Relaxed crystal structures

Sc6ZnTe2 (P-62m), relaxed in r2SCAN:
{"group": "P-62m", "cell": {"a": 7.76, "c": 3.849}, "sites": [["Sc", "3f", 0.3964, 0, 0], ["Sc", "3g", 0.7538, 0, 0.5], ["Zn", "1a", 0, 0, 0], ["Te", "2d", "1/3", "2/3", 0.5]]}

Sc3SiTe2 (R-3m), relaxed in r2SCAN:
{"group": "R-3m", "cell": {"a": 4.047, "c": 30.496}, "sites": [["Si", "3a", 0, 0, 0], ["Sc", "3b", 0, 0, 0.5], ["Sc", "6c", 0, 0, 0.3785], ["Te", "6c", 0, 0, 0.2246]]}

Sc6As5Te (C2/m), relaxed in PBEsol:
{"group": "C2/m", "cell": {"a": 6.716, "b": 11.608, "c": 6.706, "beta": 109.53}, "sites": [["Sc", "4i", 0.2352, 0, 0.7561], ["Sc", "8j", 0.2379, 0.175, 0.24], ["As", "2a", 0, 0, 0], ["As", "4g", 0, 0.3391, 0], ["As", "4h", 0, 0.1677, 0.5], ["Te", "2d", 0, 0.5, 0.5]]}

Sc10Ge3Te3 (P-62m), relaxed in r2SCAN:
{"group": "P-62m", "cell": {"a": 8.237, "c": 5.81}, "sites": [["Sc", "3f", 0.2465, 0, 0], ["Sc", "3g", 0.7531, 0, 0.5], ["Sc", "4h", "1/3", "2/3", 0.2415], ["Ge", "3f", 0.6169, 0, 0], ["Te", "3g", 0.3897, 0, 0.5]]}

Sc3As2Te (C2/m), relaxed in r2SCAN:
{"group": "C2/m", "cell": {"a": 6.871, "b": 11.876, "c": 6.888, "beta": 109.39}, "sites": [["Sc", "4i", 0.2222, 0, 0.7287], ["Sc", "8j", 0.2529, 0.3428, 0.7298], ["Te", "4g", 0, 0.3341, 0], ["As", "2a", 0, 0, 0], ["As", "2d", 0, 0.5, 0.5], ["As", "4h", 0, 0.172, 0.5]]}

Sc6As5Te (P63/mmc), relaxed in r2SCAN:
{"group": "P6_3/mmc", "cell": {"a": 3.916, "c": 38.466}, "sites": [["As", "2a", 0, 0, 0], ["Sc", "4f", "1/3", "2/3", 0.0403], ["As", "4f", "1/3", "2/3", 0.5813], ["Sc", "4e", 0, 0, 0.1206], ["As", "4f", "1/3", "2/3", 0.1627], ["Sc", "4f", "1/3", "2/3", 0.6996], ["Te", "2b", 0, 0, 0.25]]}
